Relaxed structures from a DFT study of the gas-phase abstraction Ru(PhEt)(chd) + H → Ru(cyclo[C(CHCH3)CHCHCHCHCH])(chd) + H2; PhEt: ethylbenzene, chd: 1,3-cyclohexadiene

They can include metastable forms and fragments. Learned potentials proposed many of the starting structures.

The reactants' complex (14 C, 19 H and 1 Ru atoms, doublet), relaxed in ωB97X-D3(BJ):
34
pbc="F F F"
Ru -0.024 0.648 0.279
C 1.23 -2.756 -2.885
H 2.31 -2.534 -2.884
H 0.798 -2.302 -3.791
H 1.107 -3.848 -2.958
C 0.558 -2.209 -1.622
H -0.514 -2.462 -1.623
H 0.991 -2.68 -0.725
C 0.701 -0.708 -1.513
C 1.777 -0.159 -0.782
H 2.477 -0.819 -0.264
C 1.878 1.257 -0.607
H 2.701 1.682 -0.029
C 0.875 2.102 -1.169
H 0.88 3.174 -0.958
C -0.184 1.513 -1.888
H -0.992 2.158 -2.241
C -0.095 0.152 -2.363
H -0.923 -0.277 -2.929
C 0.603 0.491 2.298
H 1.664 0.354 2.529
C 0.05 1.789 2.067
H 0.669 2.69 2.11
C -1.297 1.771 1.58
H -1.689 2.725 1.208
C -2.319 0.877 2.269
H -2.638 1.347 3.217
H -3.215 0.808 1.634
C -1.724 -0.52 2.519
H -1.735 -0.768 3.596
H -2.321 -1.292 2.011
C -0.294 -0.586 2
H 0.148 -1.589 1.978
H -1.45 -0.029 -0.066
